Relaxed surfaces of W13Te4Se22Ag (R3)

Miller indices refer to the conventional cell with roughly a = 12.0 Å, c = 22.3 Å. A slab's termination, or an adsorbate's site, needn't be the most stable one. Unless it was free, the lattice is the bulk crystal's, which may come from another functional.

A (0001) slab (2 Ag, 44 Se, 8 Te and 26 W atoms), relaxed in r2SCAN+rVV10 with the first 28 atoms held:
80
Lattice="12.0345 0 0 -6.0172 10.4222 0 0 0 27.5352" pbc="T T F"
Te 6.017 3.474 11.227
Ag 0 6.948 12.804
Te 1.458 5.531 14.731
Te -1.956 6.394 14.731
Te 0.498 8.919 14.731
Se 5.538 1.628 14.945
Se 7.856 3.982 14.945
Se 4.658 4.812 14.945
Se 8.837 0.823 14.981
Se 2.312 2.358 14.981
Se -0.915 3.144 14.971
Se 6.903 7.241 14.981
Se 3.752 8.057 14.971
Se -2.837 9.643 14.971
Se 0 0 15.084
W 7.399 2.13 16.607
W 4.163 2.95 16.607
W 0.925 3.691 16.637
W -2.305 4.492 16.599
W 6.491 5.342 16.607
W 3.28 6.18 16.599
W 0 6.948 16.568
W -3.283 7.776 16.637
W 2.359 9.378 16.637
W -0.974 10.173 16.599
W 1.882 0.54 16.691
W 10.626 1.36 16.691
W 5.544 8.522 16.691
Te 0.486 1.925 7.332
Te -4.594 9.039 7.332
Te 4.107 9.881 7.332
Se 6.905 0.288 7.622
Se 3.749 1.106 7.613
Se 9.202 2.694 7.613
Se 2.814 4.298 7.622
Se -0.472 5.101 7.588
Se 8.333 5.836 7.622
Se 5.1 6.622 7.613
Se 1.835 7.463 7.588
Se -1.364 8.28 7.588
Se 6.017 3.474 7.729
W 0 0 9.184
W -0.957 3.214 9.219
W 1.385 5.608 9.247
W -1.853 6.419 9.247
W 3.712 7.986 9.219
W 0.469 8.817 9.247
W -2.755 9.644 9.219
W 8.764 0.814 9.256
W 5.545 1.573 9.329
W 2.34 2.426 9.256
W 7.899 4.016 9.329
W 4.607 4.833 9.329
W 6.948 7.182 9.256
Se 0.45 1.863 10.842
Se -4.629 9.101 10.842
Se 4.179 9.881 10.842
Se 6.96 0.226 10.945
Se 3.662 1.051 10.939
Se 9.294 2.646 10.939
Se 2.733 4.282 10.945
Se -0.472 5.065 10.885
Se 8.359 5.914 10.945
Se 5.096 6.726 10.939
Se 1.867 7.481 10.885
Se -1.395 8.299 10.885
Se 1.395 5.623 18.211
Se -1.845 6.403 18.211
Se 0.45 8.819 18.211
Se 8.752 0.816 18.31
Se 5.546 1.616 18.265
Se 2.347 2.435 18.31
Se -0.923 3.241 18.314
Se 7.861 3.995 18.265
Se 4.644 4.811 18.265
Se 6.952 7.172 18.31
Se 3.672 8.003 18.314
Se -2.749 9.601 18.314
Te 0 0 18.579
Ag 6.017 3.474 20.349

A (13-41) slab (4 Ag, 88 Se, 16 Te and 52 W atoms), relaxed in r2SCAN+rVV10 with the first 66 atoms held:
160
Lattice="16.2791 0 0 0.757 19.7875 0 0 0 25.7533" pbc="T T F"
Te 5.923 10.157 10.886
Se 1.611 1.145 10.992
Se 2.875 4.197 11.036
Se 11.835 5.689 11.009
Se 4.319 7.138 11.014
Se 13.194 8.7 11.047
Se 7.093 13.321 10.971
Se 8.423 16.292 11.007
Se 1.008 17.821 10.998
Te 10.003 19.184 11.034
Te 10.692 2.607 11.051
Se 14.555 11.781 11.08
Se 15.907 14.815 11.069
Se 7.496 3.952 11.432
Se 8.834 7.004 11.434
Se 2.774 11.549 11.446
Se 11.504 13.122 11.423
Se 12.889 16.19 11.42
Se 6.132 0.912 11.451
Se 14.845 2.427 11.452
Te 15.985 5.622 11.491
Se 1.332 8.584 11.47
Se 10.211 10.061 11.451
Se 4.046 14.619 11.476
Se 5.44 17.703 11.494
Se 14.308 19.173 11.455
Ag 7.902 9.256 12.651
W 0.341 1.718 13.114
W 10.546 6.231 13.135
W 3.045 7.727 13.133
W 4.498 10.786 13.14
W 13.198 12.336 13.138
W 5.846 13.873 13.102
W 14.59 15.429 13.143
W 7.205 16.9 13.144
W 16.01 18.363 13.138
W 7.833 0.161 13.19
W 9.164 3.211 13.198
W 1.652 4.743 13.186
W 11.917 9.275 13.154
Se 2.644 2.513 13.837
Te 2.232 19.136 13.752
Se 10.107 0.973 13.946
Se 11.459 4.007 13.935
Se 3.975 5.483 13.873
Se 12.839 7.012 13.864
Te 5.555 8.375 13.9
Se 14.198 10.124 13.858
Te 7.001 11.586 13.918
Se 15.463 13.176 13.902
Se 8.143 14.668 13.875
Se 0.627 16.117 13.88
Se 9.502 17.678 13.913
Se 14.605 0.741 14.312
Se 7.056 2.313 14.289
Se 15.877 3.811 14.342
Se 8.441 5.381 14.286
Se 9.86 8.364 14.321
Se 2.441 9.891 14.317
Se 11.154 11.406 14.318
Se 3.805 12.931 14.298
Se 5.143 15.983 14.3
Se 13.919 17.563 14.336
Se 6.52 19.04 14.318
Se 0.992 6.894 14.361
Te 12.294 14.6 14.357
Se 8.32 18.125 6.18
Se 14.098 0.974 6.282
Se 3.127 5.829 6.64
Se 8.041 5.562 6.72
Se 6.175 11.747 6.765
Se 2.967 13.2 6.842
Se 11.237 3.993 6.895
Se 16.239 7.284 7.047
Te 14.302 9.988 7.088
Te 15.742 13.179 7.161
W 15.76 1.783 7.922
W 6.786 17.371 7.916
W 15.54 19.007 7.89
W 7.265 -0.002 7.954
Se 1.792 2.892 8.033
W 9.043 3.709 7.989
W 1.151 5.414 8.043
W 10.146 5.958 7.954
W 2.235 7.682 8.009
W 4.049 11.338 7.977
W 5.135 13.609 8.001
Te 9.81 0.977 8.051
Se 4.608 8.767 8.059
Se 7.468 14.973 8.127
Se 16.562 16.695 8.079
Se 9.696 8.536 8.201
Se 1.639 19.555 8.229
Se 6.724 2.51 8.322
Se 12.482 6.9 8.27
Se 11.014 11.589 8.281
Se 12.232 14.474 8.273
Te 4.293 16.268 8.32
Se 13.477 17.612 8.324
W 13.43 12.266 8.417
W 14.574 15.143 8.402
W 12.159 9.428 8.466
Se 1.725 10.205 8.51
Se 15.063 4.092 8.552
Se 5.662 19.46 8.661
Ag 13.014 1.297 8.973
W 15.599 0.326 10.213
W 7.487 18.539 10.24
W 8.236 1.802 10.297
W 0.617 3.374 10.307
W 9.559 4.865 10.293
W 1.991 6.442 10.319
W 10.917 7.775 10.302
W 3.412 9.385 10.302
W 4.796 12.523 10.298
W 6.103 15.532 10.324
W 15.074 17.096 10.298
W 12.283 11.029 10.449
W 13.58 14.008 10.458
W 1.439 3.093 15.944
Ag 4.143 18.148 15.92
W 8.68 1.402 15.962
W 10.178 4.75 15.964
W 2.783 6.097 16.014
W 11.548 7.584 15.989
W 4.116 9.155 16.041
W 12.899 10.738 15.979
W 5.434 12.217 16.047
W 14.286 13.692 16.018
W 6.882 15.18 15.984
W 15.606 16.683 15.976
W 8.236 18.234 15.993
W 0.765 19.779 15.998
Ag 16.067 7.47 16.641
Se 3.694 3.862 16.727
Se 12.458 5.377 16.777
Se 5 6.863 16.812
Se 15.186 11.526 16.8
Se 16.509 14.453 16.807
Se 10.468 19.064 16.79
Se 6.309 9.984 16.904
Se 7.73 13.057 16.869
Se 9.071 16.056 16.868
Te 2.442 0.801 17.039
Te 1.703 17.424 17.11
Se 6.692 0.564 17.162
Se 10.608 2.545 17.239
Se 9.469 6.785 17.171
Se 10.904 9.72 17.158
Se 3.433 11.292 17.214
Se 12.225 12.746 17.213
Se 4.796 14.308 17.194
Se 13.661 15.852 17.24
Se 15.806 2.06 17.265
Te 13.764 8.489 17.294
Se 6.233 17.296 17.257
Se 15.135 18.814 17.263
Se 0.846 5.114 17.35
Se 2.232 8.217 17.388
Te 8.29 3.587 17.589

A (0001) slab (2 Ag, 44 Se, 8 Te and 26 W atoms), relaxed in r2SCAN+rVV10 with the first 27 atoms held:
80
Lattice="12.0345 0 0 -6.0172 10.4222 0 0 0 27.8846" pbc="T T F"
W 0 0 11.134
W 8.751 0.828 11.203
W 2.359 2.429 11.203
W -0.974 3.225 11.165
W 1.381 5.604 11.172
W -1.855 6.424 11.172
W 6.942 7.165 11.203
W 3.712 7.966 11.165
W 0.473 8.816 11.172
W -2.738 9.654 11.165
W 5.544 1.574 11.257
W 7.899 4.014 11.257
W 4.608 4.834 11.257
Se 0.451 1.87 12.783
Se -0.475 5.072 12.814
Se 1.862 7.475 12.814
Se -1.388 8.297 12.814
Se -4.623 9.096 12.783
Se 4.172 9.878 12.783
Se 6.952 0.225 12.88
Se 3.672 1.056 12.885
Se 9.284 2.652 12.885
Se 2.736 4.289 12.88
Se 8.364 5.908 12.88
Se 5.096 6.715 12.885
Te 6.017 3.474 13.154
Ag 0 6.948 14.731
Ag 0 0 7.048
Te 0.486 1.927 9.264
Te -4.591 9.038 9.264
Te 4.105 9.879 9.264
Se 3.753 1.109 9.543
Se 9.197 2.696 9.543
Se -0.477 5.099 9.518
Se 5.101 6.617 9.543
Se 1.84 7.46 9.518
Se -1.363 8.286 9.518
Se 6.908 0.29 9.553
Se 2.815 4.294 9.553
Se 8.329 5.837 9.553
Se 6.017 3.474 9.655
Te 1.467 5.532 16.657
Te -1.96 6.386 16.657
Te 0.493 8.927 16.657
Se 8.826 0.828 16.904
Se 5.539 1.64 16.883
Se 2.322 2.365 16.904
Se -0.931 3.15 16.891
Se 7.845 3.977 16.883
Se 4.668 4.805 16.883
Se 6.904 7.229 16.904
Se 3.755 8.041 16.891
Se -2.824 9.653 16.891
Se 0 0 16.986
W 7.393 2.133 18.548
W 4.169 2.953 18.548
W 0.916 3.688 18.548
W -2.33 4.487 18.535
W 6.491 5.335 18.548
W 3.297 6.161 18.535
W 0 6.948 18.483
W -3.281 7.785 18.548
W 2.365 9.371 18.548
W -0.966 10.197 18.535
W 1.877 0.541 18.6
W 10.627 1.355 18.6
W 5.548 8.526 18.6
Se 1.393 5.616 20.126
Se -1.85 6.408 20.126
Se 0.457 8.82 20.126
Se 8.759 0.808 20.224
Se 5.545 1.612 20.203
Se 2.337 2.433 20.224
Se -0.93 3.235 20.227
Se 7.866 3.996 20.203
Se 4.641 4.814 20.203
Se 6.955 7.182 20.224
Se 3.681 7.999 20.227
Se -2.751 9.61 20.227
Te 0 0 20.492

A (13-44) slab (5 Ag, 110 Se, 20 Te and 65 W atoms), relaxed in r2SCAN+rVV10 with the first 80 atoms held:
200
Lattice="15.7254 0 0 5.3886 22.9266 0 0 0 27.452" pbc="T T F"
Ag 13.938 9.189 11.516
Se 1.227 4.366 12.323
Se 12.575 11.398 12.342
Se 15.421 13.077 12.333
Se 18.281 14.852 12.337
Se 5.333 16.676 12.338
Se 8.183 18.44 12.323
Se 10.998 20.225 12.31
Se 13.822 21.993 12.327
Se 11.296 0.764 12.4
Se 14.176 2.541 12.385
Se 4.071 6.035 12.379
Se 9.803 9.598 12.362
Te 7.06 7.608 12.492
W 12.865 4.539 13.239
Te 8.814 14.245 13.17
W 7.183 1.052 13.318
W 10.041 2.797 13.28
W 15.7 6.358 13.262
Te 13.098 7.217 13.318
W 2.885 8.09 13.28
Te 16.092 9.07 13.302
W 5.694 9.807 13.346
W 8.485 11.564 13.263
Se 6.055 12.308 13.329
W 11.369 13.415 13.271
W 14.18 15.064 13.308
W 17.061 16.854 13.303
W 19.831 18.681 13.288
W 6.944 20.437 13.272
Se 20.256 21.189 13.345
W 9.764 22.193 13.338
Se 1.95 0.009 13.42
Se 4.762 1.776 13.427
Se 7.618 3.564 13.389
Se 10.431 5.295 13.355
Se 3.287 10.595 13.365
Se 11.798 15.906 13.368
Se 14.629 17.554 13.427
Se 17.392 19.364 13.352
Ag 7.422 16.5 14.077
Se 9.154 1.06 14.899
Se 12.005 2.825 14.884
Se 14.819 4.61 14.871
Se 1.918 6.378 14.888
Se 7.661 9.852 14.946
Se 10.437 11.677 14.884
Se 13.28 13.346 14.94
Se 19.013 16.909 14.923
Se 6.059 18.709 14.903
Se 8.906 20.388 14.894
Se 11.765 22.163 14.898
Se 4.781 8.075 14.96
Te 16.269 14.918 15.052
Te 18.024 21.556 15.731
W 7.927 3.065 15.849
W 10.765 4.822 15.832
W 3.526 10.107 15.84
W 6.349 11.85 15.8
W 9.184 13.669 15.823
W 12.095 15.401 15.841
W 17.694 18.875 15.824
W 20.579 20.725 15.832
Se 15.619 0.29 15.929
W 5.156 1.238 15.864
Se 5.488 3.749 15.913
Se 8.351 5.573 15.906
W 13.585 6.577 15.899
W 16.393 8.363 15.879
Se 16.827 10.875 15.949
Se 3.916 12.606 15.916
Te 6.583 14.528 15.879
Te 9.576 16.381 15.863
W 14.904 17.118 15.907
Se 12.497 17.906 15.926
Se 15.265 19.619 15.89
W 7.664 22.375 15.868
Se 2.725 1.938 15.988
Se 11.159 7.32 15.981
Se 13.972 9.087 15.987
Te 8.904 17.232 6.104
Te 4.023 15.91 6.399
Te 11.972 21.946 6.506
Te 16.071 15.236 8.018
Te 19.237 22.327 8.049
Se 15.021 4.14 8.132
Se 9.197 1.055 8.177
Se 11.88 2.991 8.214
Se 1.861 6.285 8.2
Se 4.952 7.649 8.215
Se 10.608 11.285 8.215
Se 5.858 18.857 8.219
Se 8.822 20.683 8.196
Ag 5.45 0.656 8.336
Se 7.434 9.856 8.266
Se 13.134 13.444 8.287
W 8.283 18.205 8.273
Se 13.557 19.264 8.431
W 18.697 14.962 8.622
Se 3.662 2.978 8.68
W 5.27 16.443 8.678
W 11.356 20.402 8.687
W 11.635 0.614 8.843
W 13.558 21.675 8.753
W 14.021 1.907 8.866
Se 9.373 6.549 8.909
W 3.983 5.384 9.031
W 9.588 8.979 9
Se 15.213 10.367 9.27
W 15.293 12.839 9.316
W 1.526 4.093 9.395
W 7.213 7.625 9.423
W 12.88 11.284 9.477
Se 10.4 18.256 9.713
Se 17.816 12.855 9.755
Se 7.551 16.362 9.779
Se 15.947 21.54 9.912
Se 11.818 8.954 9.983
Se 0.435 1.808 10.095
Se 6.188 5.326 10.088
Se 4.872 14.43 10.087
Te 15.312 6.826 10.569
Te 6.815 1.792 10.673
W 14.838 4.129 10.715
W 19.166 16.549 10.687
W 6.255 18.424 10.717
W 9.017 20.198 10.718
W 11.87 22.008 10.716
Te 9.252 22.879 10.733
W 9.338 0.802 10.76
W 12.173 2.49 10.754
Se 9.752 3.296 10.819
Se 12.501 5.02 10.751
W 2.261 6.248 10.766
W 4.848 7.682 10.787
Se 2.563 8.732 10.778
W 7.922 9.747 10.814
W 10.484 11.316 10.776
Se 8.12 12.224 10.768
Se 10.885 13.921 10.79
W 16.399 14.918 10.776
Se 16.777 17.399 10.8
Se 19.524 19.093 10.774
Se 6.58 20.924 10.801
Se 5.384 10.218 10.86
W 13.361 13.419 10.853
Se 13.935 15.858 10.86
Ag 11.288 0.87 16.894
Se 2.664 8.328 17.431
Se 5.513 10.115 17.441
Se 8.325 11.895 17.401
Se 11.139 13.663 17.432
Se 19.668 18.949 17.415
Se 7.086 1.346 17.515
Se 9.846 3.137 17.495
Se 12.738 4.777 17.462
Se 15.566 6.551 17.487
Se 13.989 15.386 17.536
Se 16.863 17.163 17.519
Se 6.781 20.637 17.479
Te 9.744 22.265 17.668
Te 6.011 6.124 18.265
W 15.513 19.135 18.34
W 2.973 1.577 18.423
W 5.762 3.342 18.384
W 8.628 5.2 18.369
W 11.433 6.692 18.396
Se 9.09 7.629 18.449
W 14.468 8.623 18.389
W 17.183 10.32 18.386
W 4.268 12.103 18.369
W 7.108 13.827 18.442
W 9.926 15.619 18.44
W 12.723 17.417 18.369
W 18.44 20.897 18.381
W 5.621 22.687 18.372
Se 0.611 2.294 18.547
Se 3.338 4.056 18.514
Se 14.736 11.052 18.508
Se 13.117 19.902 18.487
Se 4.642 14.53 18.645
Se 10.367 18.153 18.587
Se 17.601 12.742 18.724
Se 7.522 16.322 18.686
Te 13.4 0.695 18.774
Te 15.835 21.818 18.752
Ag 4.786 8.115 19.65
Se 12.521 8.328 19.818
Se 10.603 5.146 20.037
Se 16.326 8.543 19.985
Se 3.437 10.297 20.031
Se 6.227 12.126 20.006
Se 14.616 17.545 20.037
Se 17.378 19.424 20.05
Se 4.884 1.76 20.086
Se 7.566 3.719 20.066
Se 9.012 13.915 20.057
Se 11.772 15.755 20.066
Se 20.252 21.144 20.051
Se 7.399 22.789 20.066

A (4-1-32) slab (4 Ag, 88 Se, 16 Te and 52 W atoms), relaxed in r2SCAN+rVV10 with the first 80 atoms held:
160
Lattice="10.1222 0 0 -1.7507 32.6175 0 0 0 24.6367" pbc="T T F"
Te 7.177 2.469 10.166
Te 9.503 5.112 10.183
Se 6.616 25.265 10.244
Se -1.311 27.758 10.23
Se 4.872 0.128 10.289
Se 1.377 7.732 10.304
Se 3.537 10.167 10.336
Te 5.942 12.534 10.328
Se 7.998 15.268 10.294
Se -0.048 17.803 10.315
Se 2.211 20.214 10.319
Se 4.474 22.746 10.3
Se 0.936 30.269 10.252
Ag 9.931 2.388 10.67
Se 2.491 2.258 11.129
Se 4.711 4.744 11.12
Se 6.905 7.252 11.101
Se 9.022 9.82 11.096
Se 1.132 12.364 11.115
Se 3.4 14.793 11.106
Se 5.497 17.337 11.122
Se -0.167 22.405 11.137
Se 2.058 24.849 11.109
Se -1.474 32.359 11.113
Te 7.526 20.038 11.203
Se 4.197 27.367 11.168
Se 6.413 29.901 11.167
W 7.194 4.789 11.623
W 1.381 9.893 11.625
W 5.889 14.883 11.637
W 2.332 22.382 11.624
W 4.537 24.889 11.642
W 6.694 27.414 11.593
W -1.206 29.891 11.586
W 1.006 32.405 11.633
W 4.958 2.27 11.671
W 9.38 7.376 11.656
W 3.607 12.326 11.674
W 7.972 17.389 11.667
W 0.088 19.938 11.672
Se -0.538 16.001 13.041
Se 1.657 18.493 13.026
Se 3.904 21.005 13.048
Te 8.395 25.822 12.963
Te 0.598 28.465 12.98
Se 6.506 0.902 13.133
Te 8.91 3.27 13.125
Se 0.844 6.004 13.09
Se 2.92 8.538 13.112
Se 5.179 10.949 13.115
Se 7.442 13.481 13.096
Se 6.089 23.481 13.085
Se 2.594 31.085 13.101
Ag 1.026 25.741 13.466
Se 1.868 0.556 13.892
Se 4.1 3.1 13.912
Se 6.368 5.528 13.902
Se 8.465 8.073 13.918
Se 2.802 13.141 13.933
Se 5.026 15.585 13.905
Se 1.494 23.094 13.909
Se 3.708 25.611 13.926
Se 5.928 28.097 13.916
Se 8.122 30.605 13.898
Te 0.372 10.774 13.999
Se 7.166 18.102 13.965
Se -0.741 20.636 13.964
W 4.349 0.629 14.421
W 8.857 5.618 14.433
W 5.3 13.118 14.42
W 7.505 15.624 14.438
W -0.46 18.15 14.389
W 1.763 20.627 14.382
W 3.974 23.141 14.43
W 8.411 28.142 14.42
W 6.576 3.062 14.47
W 0.818 8.125 14.463
W 3.056 10.673 14.468
W 6.176 25.623 14.468
W 0.475 30.729 14.452
Te 6.258 14.599 7.098
Te 2.511 22.159 7.106
Se 6.647 27.494 7.245
Te 4.205 11.777 7.35
Se 5.289 1.951 7.412
Se 7.431 4.575 7.36
Se -0.342 7.02 7.429
Se 1.359 32.112 7.411
Se 1.941 9.355 7.544
Se 8.464 17.085 7.48
Se 0.512 19.44 7.492
Se 4.99 24.529 7.47
Se -0.776 29.57 7.456
Se 0.691 23.811 7.835
Te 4.793 29.148 7.891
Se -0.317 11.356 7.98
Se 1.851 13.9 8.111
Se 7.426 8.983 8.223
Ag 8.107 13.095 8.2
Se 0.846 1.522 8.314
Se 3.025 4.019 8.321
Se 5.205 6.526 8.271
Se 3.926 16.5 8.259
Se 6.036 19.056 8.299
Se 8.294 21.6 8.297
Se 2.531 26.604 8.34
Se 7.013 31.712 8.368
W 5.445 4.082 8.832
W 7.668 6.601 8.827
W 3.345 1.534 8.86
W -0.198 9.004 8.865
W 2.024 11.48 8.886
W 4.189 14.088 8.864
W 6.36 16.683 8.88
W 8.547 19.115 8.852
W 0.562 21.476 8.915
W 3.014 24.183 8.882
W 4.928 26.595 8.932
W 7.346 29.322 8.919
W -0.613 31.661 8.851
Se 6.932 11.482 15.656
Se 5.847 21.784 15.756
Se 9.035 13.946 15.919
Se 0.3 4.297 16.046
Se 4.159 31.92 16.014
Se 4.51 9.255 16.09
Te 0.075 26.64 16.075
W 3.472 21.005 16.231
W -0.629 16.407 16.255
W 1.458 18.69 16.266
Ag 3.835 14.448 16.503
W 5.902 24.207 16.645
W 6.219 1.818 16.708
W 7.926 3.687 16.69
W 0.408 6.825 16.717
W 2.004 8.773 16.705
W 6.643 13.686 16.717
W 7.511 26.132 16.678
W 0.131 29.374 16.67
W 1.706 31.333 16.718
Se 7.973 6.315 16.769
Se 2.251 11.515 16.828
W 4.74 11.714 16.772
Se 7.665 28.774 16.798
Te 3.432 1.5 16.929
Se 6.93 16.19 16.902
Te 4.159 18.601 16.906
Se -0.962 18.725 16.931
Se 1.132 21.086 16.894
Se 3.374 23.566 16.88
Te 1.769 16.063 17.221
Se 8.254 23.849 17.274
Se 8.581 1.413 17.368
Se 2.475 29.094 17.395
Se 2.728 6.559 17.51
Se 0.071 8.798 18.206
Se 6.075 3.724 18.284
Se 5.683 26.039 18.313
Se -0.208 31.202 18.275
Se 5.309 13.12 18.714

A (4-1-35) slab (5 Ag, 110 Se, 20 Te and 65 W atoms), relaxed in r2SCAN+rVV10 with the first 80 atoms held:
200
Lattice="10.1222 0 0 -1.2175 37.7115 0 0 0 26.7756" pbc="T T F"
W 8.865 18.487 11.85
W 3.947 27.233 11.827
W 2.329 30.142 11.846
W 8.741 1.105 11.932
W 7.066 4.054 11.928
W 5.391 6.85 11.871
Se 6.186 9.268 11.944
W 3.71 9.836 11.916
W 2.15 12.741 11.891
W 0.46 15.568 11.9
Se 1.226 17.989 11.94
W 7.201 21.415 11.902
W 5.586 24.314 11.871
W 0.636 33 11.879
W -1.006 35.906 11.863
Se 1.1 0.576 12.003
Se 7.895 6.449 11.991
Se 4.625 12.202 11.986
Se 2.957 15.146 11.967
Se -0.432 20.88 11.956
Se 8.064 23.789 11.975
Se 6.414 26.707 11.96
Se 4.805 29.613 12.031
Se 3.135 32.536 12.03
Se 1.474 35.391 11.957
Te 9.75 3.629 12.15
Ag 9.096 26.299 12.207
Te 1.727 25.835 12.419
Te -0.006 28.9 12.405
Te 6.556 17.184 12.545
Se 7.001 34.701 12.549
Se 5.367 37.648 12.539
Se 4.943 2.823 12.554
Se 3.25 5.665 12.59
Se 1.591 8.628 12.619
Se 0.048 11.549 12.649
Se 8.465 14.346 12.594
Se 5.092 20.224 12.63
Se 3.506 23.066 12.606
Se 8.617 31.82 12.581
W 6.915 36.603 14.246
W 6.515 1.8 14.265
W 4.822 4.658 14.297
W 3.18 7.564 14.282
W -0.088 13.424 14.347
W 8.36 16.22 14.29
W 6.679 19.206 14.335
W 5.118 22.112 14.31
W 3.428 24.938 14.319
W 1.711 27.857 14.269
W 0.047 30.786 14.32
W 8.554 33.684 14.29
Se 8.99 1.272 14.45
Se 7.321 4.194 14.449
Se 5.66 7.05 14.376
Se 4.068 9.946 14.421
W 1.587 10.475 14.351
Se 0.741 15.819 14.41
Se 9.154 18.638 14.363
Se 7.593 21.572 14.405
Se 5.925 24.516 14.386
Se 4.194 27.359 14.359
Se 2.537 30.25 14.375
Se 0.91 33.159 14.393
Se -0.74 36.077 14.379
Te 2.596 12.999 14.568
Ag 1.942 35.669 14.626
Te 4.18 0.558 14.823
Te 4.696 35.205 14.838
Se 2.68 3.478 15
Se 1.065 6.359 14.968
Se 9.553 9.306 14.957
Se 7.911 12.193 14.973
Se 6.218 15.035 15.009
Se 4.56 17.998 15.037
Se 1.311 23.716 15.013
Te -0.598 26.555 14.963
Se 8.06 29.594 15.049
Se 6.474 32.437 15.025
Se 3.016 20.919 15.068
Ag 3.515 7.597 7.168
Te 6.249 7.317 7.414
Te 4.38 10.264 7.442
Te -0.328 36.343 7.522
Se -0.429 18.949 7.703
Se 8.065 21.939 7.71
Se 6.448 24.801 7.714
Se 4.713 27.633 7.736
Se 3.625 30.872 7.742
Se 1.35 33.422 7.746
Se 9.424 1.579 7.754
Se 7.835 4.374 7.763
Se 2.572 13.037 7.784
Se 0.905 15.866 7.772
Se 3.31 17.349 8.917
Te 5.494 31.916 9.144
Se 5.056 14.403 9.214
Se 8.429 8.623 9.422
Se 6.687 11.543 9.366
W 2.535 14.92 9.402
W 0.896 17.843 9.421
Se 2.003 37.624 9.425
W 0.79 0.515 9.512
Se 1.667 2.826 9.529
W 9.27 3.346 9.483
Se -0.011 5.779 9.544
W 7.673 6.215 9.511
W 6.01 9.194 9.451
W 4.181 12.063 9.483
W -0.573 20.811 9.483
W 7.81 23.624 9.462
W 6.175 26.525 9.462
W 4.635 29.325 9.542
W 1.188 35.234 9.452
Se 1.819 20.265 9.565
Se 0.21 23.161 9.618
Se 8.684 26.035 9.568
Se 7.081 28.896 9.645
W 2.834 32.53 9.552
Se 3.703 34.826 9.604
Te 7.189 19.509 9.937
Te 3.686 7.864 10.028
Te 8.795 16.456 10.022
Se 5.533 5.005 10.136
Se 4.052 25.338 10.124
Se 2.415 28.287 10.092
Se 0.777 31.178 10.111
Se 7.189 2.168 10.241
Se 2.115 10.841 10.221
Se 0.505 13.684 10.227
Se 5.67 22.458 10.158
Se -0.931 34.035 10.16
Se 7.577 36.989 10.154
Ag 4.883 16.594 10.699
Ag 7.345 7.862 15.993
W 2.755 5.201 16.641
W 1.187 8.538 16.567
W -0.308 11.239 16.555
W 7.797 14.204 16.624
W 6.409 16.855 16.634
W -0.188 28.744 16.576
W 4.275 2.494 16.732
W 4.487 20.019 16.745
W 1.283 25.477 16.661
W 8.04 31.563 16.676
W 6.61 34.235 16.661
W 4.558 37.397 16.689
Se 6.786 1.965 16.81
Se 5.203 4.845 16.809
Se 3.547 7.642 16.788
Se 8.86 16.507 16.813
Se 7.014 19.375 16.832
W 2.895 22.781 16.775
Se 2.205 27.946 16.781
Se 0.5 31.125 16.831
Se -1.066 33.903 16.821
Se 7.095 36.78 16.769
Se 2.182 10.812 16.884
Se 0.204 13.69 16.854
Se 3.748 25.17 16.852
Se 5.368 12.899 17.024
Te 5.613 22.422 17.018
Se 0.48 3.807 17.145
Se 5.536 30.309 17.101
Se 2.046 18.804 17.168
Se 9.096 23.977 17.164
Te 1.933 36.048 17.389
Se 6.699 26.807 17.511
W 7.566 11.72 17.695
W 0.603 6.354 17.778
W 9.149 26.555 17.777
W 7.717 29.038 17.773
W 9.053 9.005 17.884
W 4.24 17.587 17.949
Te 6.251 9.486 18.034
W 4.429 34.98 17.98
Se 3.004 15.461 18.101
Te 8.135 6.349 18.225
W 5.409 15.073 18.203
W 5.592 32.483 18.263
Se 3.202 32.855 18.33
W 2.184 20.823 18.535
W 0.829 23.107 18.493
W 3.556 0.667 18.578
W 2.292 2.979 18.571
Se 0.975 8.37 19.149
Se 9.505 11.127 19.109
Se 7.559 13.865 19.142
Se -0.189 20.972 19.104
Se -0.368 28.55 19.101
Se 2.49 5.427 19.224
Se 6.346 17.1 19.214
Se 0.942 25.551 19.221
Se 6.551 34.551 19.22
Se 1.231 0.923 19.323
Se 4.677 2.759 19.305
Se 4.35 19.751 19.329
Se 4.515 37.211 19.271
Se 3.16 22.973 19.368
Te 7.78 31.268 19.424
